Relaxed point defects in La6Ba6Pd24Zn8Rh (Pm-3m)

Each is one defect in a periodic cell, named by the atoms that it adds and removes. Nearby atoms may have rearranged, and its site needn't be the most stable one. Unless it was free, the lattice is the bulk crystal's, which may come from another functional.

One interstitial H atom (Ba6HLa6Pd24RhZn8), relaxed in r2SCAN with the lattice free:
46
Lattice="9.7853 0 0 0 9.7853 0 0 0 9.7853" pbc="T T T"
Rh 0.019 0.016 0.013
La 2.921 0.016 0.013
La 6.903 0.016 0.013
La 0.019 2.917 0.013
Pd 3.133 3.13 0.013
Pd 6.691 3.13 0.013
Pd 3.133 6.687 0.013
Pd 6.691 6.687 0.013
La 0.019 6.9 0.013
Pd 4.912 1.606 1.603
Pd 1.61 4.908 1.603
Pd 8.214 4.908 1.603
Pd 4.912 8.211 1.603
Ba 4.912 4.908 2.005
Zn 2.409 2.406 2.403
Zn 7.415 2.406 2.403
Zn 2.409 7.411 2.403
Zn 7.415 7.411 2.403
La 0.019 0.016 2.914
Pd 3.133 0.016 3.127
Pd 6.691 0.016 3.127
Pd 0.019 3.13 3.127
Pd 0.019 6.687 3.127
Pd 1.61 1.606 4.905
Pd 8.214 1.606 4.905
Ba 4.912 2.008 4.905
Ba 2.012 4.908 4.905
H 4.912 4.908 4.905
Ba 7.812 4.908 4.905
Ba 4.912 7.809 4.905
Pd 1.61 8.211 4.905
Pd 8.214 8.211 4.905
Pd 3.133 0.016 6.684
Pd 6.691 0.016 6.684
Pd 0.019 3.13 6.684
Pd 0.019 6.687 6.684
La 0.019 0.016 6.897
Zn 2.409 2.406 7.408
Zn 7.415 2.406 7.408
Zn 2.409 7.411 7.408
Zn 7.415 7.411 7.408
Ba 4.912 4.908 7.805
Pd 4.912 1.606 8.207
Pd 1.61 4.908 8.207
Pd 8.214 4.908 8.207
Pd 4.912 8.211 8.207
